Relaxed structures: Pm-3m PbTiO3(110) on Pm-3m BaSnO3(110)

1 cell of PbTiO3(110) on 1 of BaSnO3(110), with [001] along [001]; the film is strained by +4.9% and +4.9% in the plane and −3.2% along its normal. The learned potential PET-MAD placed the film on the substrate, for up to three pairs of terminations. DFT then relaxed up to 6 Å on each side of the interface, with the rest of the substrate held and the rest of the film rigid, and the same atoms of each slab alone.

The interface (7 Ba, 42 O, 7 Pb, 7 Sn and 7 Ti atoms), relaxed in r2SCAN+rVV10:
70
Lattice="4.1233 0 0 0 5.8312 0 0 0 53.76" pbc="T T F"
O 2.063 4.471 7.295
Ba 0.001 5.684 8.303
O 0.001 2.621 8.447
Sn 2.063 2.974 8.544
O 2.062 1.304 9.743
O 2.058 4.23 10.115
O 4.123 0.017 11.374
Ba 4.121 2.889 11.425
Sn 2.061 5.826 11.378
O 2.062 1.458 12.847
O 2.062 4.373 12.847
Ba 0 0 14.305
O 0 2.916 14.305
Sn 2.062 2.916 14.305
O 2.062 1.458 15.763
O 2.062 4.373 15.763
O 0 0 17.221
Sn 2.062 0 17.221
Ba 0 2.916 17.221
O 2.062 1.458 18.678
O 2.062 4.373 18.678
Ba 0 0 20.136
O 0 2.916 20.136
Sn 2.062 2.916 20.136
O 2.062 1.458 21.594
O 2.062 4.373 21.594
Ba 4.122 2.914 23.048
O 0 5.83 23.045
Sn 2.062 5.829 23.049
O 2.053 1.462 24.499
O 2.061 4.373 24.51
Ba 0.01 5.825 25.948
Sn 2.062 2.905 25.972
O 4.115 2.9 25.972
O 2.039 1.33 27.359
O 1.964 4.346 27.433
Ti 2.187 0.122 28.771
Pb 0.199 3.248 28.794
O 4.02 5.717 28.794
O 1.96 1.361 30.14
O 1.964 4.261 30.14
Pb 0.17 0.301 31.511
O 4.031 2.788 31.519
Ti 2.179 3.026 31.51
O 1.999 1.334 32.82
O 2.034 4.257 32.9
O 0.009 0.03 34.215
Ti 2.07 0.03 34.215
Pb 0.009 2.945 34.215
O 2.07 1.487 35.56
O 2.07 4.403 35.56
Pb 0.009 0.03 36.906
O 0.009 2.945 36.906
Ti 2.07 2.945 36.906
O 2.07 1.487 38.251
O 2.07 4.403 38.251
O 0.009 0.03 39.596
Ti 2.07 0.03 39.596
Pb 0.009 2.945 39.596
O 2.07 1.487 40.942
O 2.07 4.403 40.942
Pb 0.148 0.425 42.146
O 4.065 2.899 42.215
Ti 2.257 3.122 42.367
O 2.041 1.467 43.581
O 2.079 4.306 43.787
Ti 2.212 0.086 44.718
O 4.119 0.165 44.872
Pb 0.093 1.887 46.255
O 2.076 0.776 46.467

The strained slab of Pm-3m PbTiO3(110) alone (21 O, 7 Pb and 7 Ti atoms), relaxed in r2SCAN+rVV10:
35
Lattice="4.1233 0 0 0 5.8312 0 0 0 33.6" pbc="T T F"
O 2.089 0.877 7.356
Pb 3.938 2.038 7.948
O 0.041 5.804 8.857
Ti 1.901 5.767 8.932
O 2.095 4.065 9.794
O 2.148 1.288 10.114
Ti 1.922 2.991 11.291
O 0.106 2.729 11.428
Pb 4.003 0.253 11.537
O 2.117 1.322 12.745
O 2.097 4.282 12.68
Pb 4.114 2.896 14.086
Ti 2.053 5.811 14.086
O 4.114 5.811 14.086
O 2.053 1.438 15.431
O 2.053 4.354 15.431
Ti 2.053 2.896 16.777
O 4.114 2.896 16.777
Pb 4.114 5.811 16.777
O 2.053 1.438 18.122
O 2.053 4.354 18.122
Pb 4.114 2.896 19.467
Ti 2.053 5.811 19.467
O 4.114 5.811 19.467
O 2.053 1.438 20.813
O 2.053 4.354 20.813
Pb 0.13 0.376 22.017
O 4.047 2.85 22.086
Ti 2.24 3.073 22.238
O 2.023 1.418 23.452
O 2.062 4.257 23.658
Ti 2.195 0.037 24.589
O 4.101 0.116 24.743
Pb 0.076 1.838 26.125
O 2.058 0.727 26.338
